Relaxed surfaces of MnCo2B2 (Cmmm)

Miller indices refer to the conventional cell with roughly a = 3.0 Å, b = 10.8 Å, c = 2.8 Å. A slab's termination, or an adsorbate's site, needn't be the most stable one. Unless it was free, the lattice is the bulk crystal's, which may come from another functional.

A (010) slab (4 B, 4 Co and 2 Mn atoms, net moment 13.1 μB), relaxed in r2SCAN with the first 3 atoms held:
10
Lattice="2.7516 0 0 0 2.8466 0 0 0 24.2708" pbc="T T F"
Mn 0 0 11.231
Co 1.376 1.423 13.04
B 0 0 13.647
Co 1.376 0 7.278
B 0 1.423 7.708
B 0 0 8.819
Co 1.376 1.423 9.464
B 0 1.423 14.684
Co 1.376 0 15.392
Mn 0 1.423 17.069
